Relaxed surfaces of Tm2Ni2In (Cmmm)

Miller indices refer to the conventional cell with roughly a = 3.8 Å, b = 14.1 Å, c = 3.6 Å. A slab's termination, or an adsorbate's site, needn't be the most stable one. Unless it was free, the lattice is the bulk crystal's, which may come from another functional.

A (111) slab (3 In, 6 Ni and 6 Tm atoms), relaxed in RPBE:
15
Lattice="5.3711 0 0 -1.4302 7.2678 0 0 0 21.6151" pbc="T T F"
Ni 4.064 4.097 7.828
Tm 1.414 4.819 7.905
In -1.274 6.811 8.112
Tm 2.858 1.502 8.611
Ni 0.142 2.291 8.588
Ni 1.605 3.495 10.233
Tm 4.291 4.267 10.452
In 1.605 6.28 10.808
Tm 0.349 1.025 11.163
Ni 3.035 1.796 11.382
Ni 4.498 3.001 13.028
Tm 1.783 3.79 13.004
In -0.887 5.748 13.503
Tm 3.226 0.473 13.71
Ni 0.576 1.194 13.787

A (111) slab with CO added as an adsorbate (1 C, 3 In, 6 Ni, 1 O and 6 Tm atoms), relaxed in RPBE with the first 8 atoms held:
17
Lattice="5.3711 0 0 -1.4302 7.2678 0 0 0 21.6151" pbc="T T F"
Ni 4.064 4.097 6.578
Tm 1.414 4.819 6.655
In -1.274 6.811 6.862
Ni 0.142 2.291 7.338
Tm 2.858 1.502 7.361
Ni 1.605 3.495 8.983
Tm 4.291 4.267 9.202
In 1.605 6.28 9.558
Tm 0.349 1.047 9.886
Ni 3.077 1.847 10.215
Tm 1.81 3.814 11.742
Ni 4.493 3.034 12.025
In -0.887 5.771 12.192
Tm 3.249 0.44 12.462
Ni 0.564 1.143 12.629
C -0.074 2.641 13.66
O 0.036 2.856 14.831

A (111) slab with CO added as an adsorbate (1 C, 3 In, 6 Ni, 1 O and 6 Tm atoms), relaxed in RPBE with the first 8 atoms held:
17
Lattice="5.3711 0 0 -1.4302 7.2678 0 0 0 21.6151" pbc="T T F"
Ni 4.064 4.097 6.578
Tm 1.414 4.819 6.655
In -1.274 6.811 6.862
Ni 0.142 2.291 7.338
Tm 2.858 1.502 7.361
Ni 1.605 3.495 8.983
Tm 4.291 4.267 9.202
In 1.605 6.28 9.558
Tm 0.313 1.045 9.839
Ni 2.989 1.773 10.158
Ni 4.56 3.013 11.713
Tm 1.833 3.775 11.782
In -0.783 5.798 12.158
Tm 3.421 0.507 12.497
Ni 0.812 1.251 12.694
C 1.38 1.744 14.287
O 1.574 2.069 15.399
